AlRh6Si4 (P-6m2)

This crystal was modelled from MgRh6Si4 (P-6m2; itself a constructed crystal) by replacing Mg by Al.

Method
The geometry is from r2SCAN (our DFT code, 500 eV cutoff) under symmetry constraints. Values from the hybrid HSE06 (our DFT code) and PBEsol (our DFT code) follow a separate relaxation.

Computing times, on virtual CPUs of a shared AMD EPYC server
Method | k-points | One run
r2SCAN (our DFT code) | 5×5×9 | 53 s on 1 CPU
PBEsol (our DFT code) | 5×5×9 | 23 s on 1 CPU
r2SCAN+SOC (our DFT code) | 5×5×9 | 87 s on 1 CPU
HSE06 (our DFT code) | 5×5×9 | 57 s on 6 CPUs
One run is the wall time to compute the 11-atom cell from scratch, at fixed geometry with those k-points, plus any analysis of its bands, orbitals and charges, which differs between methods.

The resistivity is only the part that phonons cause in a perfect, ordered crystal, by the Boltzmann equation with harmonic phonons and no thermal expansion. In tests, half of 74 compounds measured 1.1 to 2 times r2SCAN's value, or 1.2 to 2.1 times PBEsol's, in part from their defects. A quarter measured more, carbides often several times as much, and a few about a third less than was computed. The mean over directions is the inverse of the mean conductivity, and is near a polycrystal's value. HSE06 tends to make a metal's bands too wide and its moments too large, so a GGA is often nearer to measurement.

Structure
The crystal is hexagonal, P-6m2 (No. 187), with a = 7.074 Å, c = 3.517 Å. Its sites are Al 1e (2/3, 1/3, 0); Si 1a (0, 0, 0), 3k (0.0644, 0.5322, 1/2); Rh 3j (0.2001, 0.4001, 0), 3k (0.3013, 0.1506, 1/2).

Properties
Property | Method and value
Formation energy (eV/atom) | r2SCAN gives −0.762, HSE06 gives −0.960, PBEsol gives −0.790
Volume per atom (Å³) | r2SCAN gives 13.86, HSE06 gives 13.68, PBEsol gives 13.73
Resistivity from phonons at 300 K (mean over directions), in μΩ cm | PBEsol gives 44.5
Bulk modulus (GPa) | PBEsol gives 224

It has no band gap in r2SCAN, and the states at the Fermi level are mainly Rh d. It has none in HSE06 either. BLYP in the program VASP disagrees on the volume per atom, giving 14.90 Å³.

Stability
At 0 K, PBEsol finds no imaginary vibration in a supercell of 176 atoms.